Relaxed structures: P63/mmc BN(0001) on Fm-3m K2PdCl6(111)

7 cells of BN(0001) on 1 of K2PdCl6(111), with [1-540] along [10-1]; the film is strained by +2.8% and +2.8% in the plane and +0.4% along its normal. The learned potential PET-MAD placed the film on the substrate, for up to three pairs of terminations. DFT then relaxed up to 6 Å on each side of the interface, with the rest of the substrate held and the rest of the film rigid, and the same atoms of each slab alone.

The interface (42 B, 24 Cl, 8 K, 42 N and 4 Pd atoms), relaxed in r2SCAN+rVV10:
120
Lattice="6.8025 0 0 -3.4013 5.8911 0 0 0 53.76" pbc="T T F"
Cl 1.654 0.953 7.151
Cl 5.155 0.95 7.154
Cl 3.404 3.986 7.15
K 0.006 3.923 7.357
Pd -3.395 5.889 8.477
Cl 0.002 1.878 9.847
Cl -1.766 4.949 9.848
Cl 1.779 4.946 9.845
K 3.406 1.963 9.93
K 0 0 12.712
Cl 3.401 0.068 12.76
Cl 1.76 2.912 12.76
Cl 5.043 2.912 12.76
Pd 3.401 1.964 14.101
Cl 1.76 1.016 15.441
Cl 5.043 1.016 15.441
Cl 3.401 3.859 15.441
K 0 3.927 15.489
Cl 0 2.032 18.314
K 3.401 1.964 18.266
Cl -1.642 4.875 18.314
Cl 1.642 4.875 18.314
Pd 0 3.927 19.655
K 0 0 21.043
Cl -1.642 2.98 20.995
Cl 1.642 2.98 20.995
Cl 0 5.823 20.995
Cl 1.661 0.899 23.896
Cl 5.189 0.958 23.903
K 0.007 3.913 23.855
Cl 3.373 3.983 23.902
Pd -3.391 5.874 25.257
K 3.411 1.946 26.458
Cl 0.053 1.888 26.585
Cl -1.759 4.887 26.583
Cl 1.748 4.959 26.594
N 2.523 0.679 29.839
B -0.39 1.238 29.849
N 4.951 1.52 29.841
N 3.009 3.202 29.832
B 2.522 4.61 29.846
B -1.854 5.446 29.845
B 3.981 0.395 29.857
B 2.033 2.081 29.858
N 0.579 2.362 29.877
B 4.469 2.924 29.855
B 0.093 3.764 29.874
N -1.364 4.044 29.868
N 1.064 4.886 29.874
N 3.494 5.728 29.854
N 3.987 0.386 33.145
B 2.529 0.666 33.146
N -0.386 1.227 33.146
B 4.959 1.508 33.146
N 2.043 2.069 33.145
B 0.585 2.35 33.145
N 4.473 2.91 33.145
B 3.015 3.191 33.146
N 0.1 3.752 33.146
B -1.358 4.033 33.145
N 2.529 4.594 33.146
B 1.071 4.874 33.145
N -1.844 5.435 33.146
B 3.501 5.716 33.145
B 3.987 0.381 36.405
N 2.53 0.661 36.405
B -0.386 1.223 36.405
N 4.959 1.503 36.405
B 2.044 2.064 36.405
N 0.586 2.345 36.405
B 4.473 2.906 36.405
N 3.016 3.186 36.405
B 0.1 3.747 36.405
N -1.357 4.028 36.405
B 2.53 4.589 36.405
N 1.072 4.87 36.405
B -1.843 5.431 36.405
N 3.502 5.711 36.405
N 3.987 0.381 39.654
B 2.53 0.661 39.654
N -0.386 1.223 39.654
B 4.959 1.503 39.654
N 2.044 2.064 39.654
B 0.586 2.345 39.654
N 4.473 2.906 39.654
B 3.016 3.186 39.654
N 0.1 3.747 39.654
B -1.357 4.028 39.654
N 2.53 4.589 39.654
B 1.072 4.87 39.654
N -1.843 5.431 39.654
B 3.502 5.711 39.654
B 3.987 0.373 43.055
N 2.529 0.653 43.056
B -0.386 1.215 43.055
N 4.959 1.495 43.056
B 2.044 2.057 43.055
N 0.586 2.337 43.056
B 4.473 2.898 43.055
N 3.015 3.178 43.056
B 0.1 3.74 43.055
N -1.358 4.02 43.056
B 2.53 4.581 43.055
N 1.072 4.862 43.056
B -1.843 5.423 43.055
N 3.501 5.703 43.056
N 3.999 0.382 46.439
B 2.542 0.663 46.436
N -0.374 1.224 46.439
B 4.971 1.505 46.436
N 2.056 2.066 46.439
B 0.598 2.346 46.436
N 4.485 2.907 46.439
B 3.028 3.188 46.436
N 0.112 3.749 46.439
B -1.345 4.029 46.436
N 2.541 4.59 46.439
B 1.084 4.871 46.436
N -1.832 5.432 46.439
B -3.289 5.713 46.436

The strained slab of P63/mmc BN(0001) alone (42 B and 42 N atoms), relaxed in r2SCAN+rVV10:
84
Lattice="6.8025 0 0 -3.4013 5.8911 0 0 0 30.24" pbc="T T F"
B 4.006 0.367 6.716
N 2.547 0.648 6.715
B -0.367 1.208 6.716
N 4.977 1.489 6.715
B 2.063 2.05 6.716
N 0.604 2.331 6.714
B 4.492 2.892 6.717
N 3.034 3.172 6.715
B 0.119 3.733 6.716
N -1.34 4.014 6.715
B 2.548 4.575 6.716
N 1.09 4.855 6.715
B -1.825 5.416 6.717
N -3.283 5.697 6.715
N 3.999 0.37 10.09
B 2.542 0.65 10.089
N -0.374 1.211 10.09
B 4.971 1.492 10.089
N 2.055 2.053 10.09
B 0.598 2.334 10.09
N 4.485 2.894 10.09
B 3.027 3.175 10.09
N 0.112 3.736 10.089
B -1.346 4.017 10.089
N 2.541 4.577 10.09
B 1.084 4.859 10.09
N -1.832 5.419 10.09
B -3.289 5.7 10.09
B 3.993 0.371 13.492
N 2.535 0.652 13.492
B -0.38 1.213 13.492
N 4.965 1.493 13.492
B 2.049 2.054 13.492
N 0.592 2.335 13.492
B 4.479 2.896 13.492
N 3.021 3.176 13.492
B 0.106 3.737 13.492
N -1.352 4.018 13.492
B 2.535 4.579 13.492
N 1.078 4.86 13.492
B -1.838 5.421 13.492
N 3.507 5.701 13.492
N 3.993 0.371 16.741
B 2.535 0.652 16.741
N -0.38 1.213 16.741
B 4.965 1.493 16.741
N 2.049 2.054 16.741
B 0.592 2.335 16.741
N 4.479 2.896 16.741
B 3.021 3.176 16.741
N 0.106 3.737 16.741
B -1.352 4.018 16.741
N 2.535 4.579 16.741
B 1.078 4.86 16.741
N -1.838 5.421 16.741
B 3.507 5.701 16.741
B 3.993 0.364 20.142
N 2.535 0.644 20.143
B -0.38 1.205 20.142
N 4.964 1.485 20.143
B 2.049 2.047 20.142
N 0.591 2.327 20.143
B 4.479 2.888 20.142
N 3.021 3.168 20.143
B 0.106 3.73 20.142
N -1.352 4.01 20.143
B 2.535 4.572 20.142
N 1.077 4.852 20.143
B -1.838 5.413 20.142
N 3.507 5.693 20.143
N 4.005 0.372 23.526
B 2.547 0.653 23.523
N -0.368 1.214 23.526
B 4.977 1.495 23.523
N 2.061 2.056 23.526
B 0.604 2.336 23.523
N 4.491 2.897 23.526
B 3.033 3.178 23.523
N 0.118 3.739 23.526
B -1.34 4.02 23.523
N 2.547 4.58 23.526
B 1.09 4.861 23.523
N -1.826 5.422 23.526
B -3.283 5.703 23.523
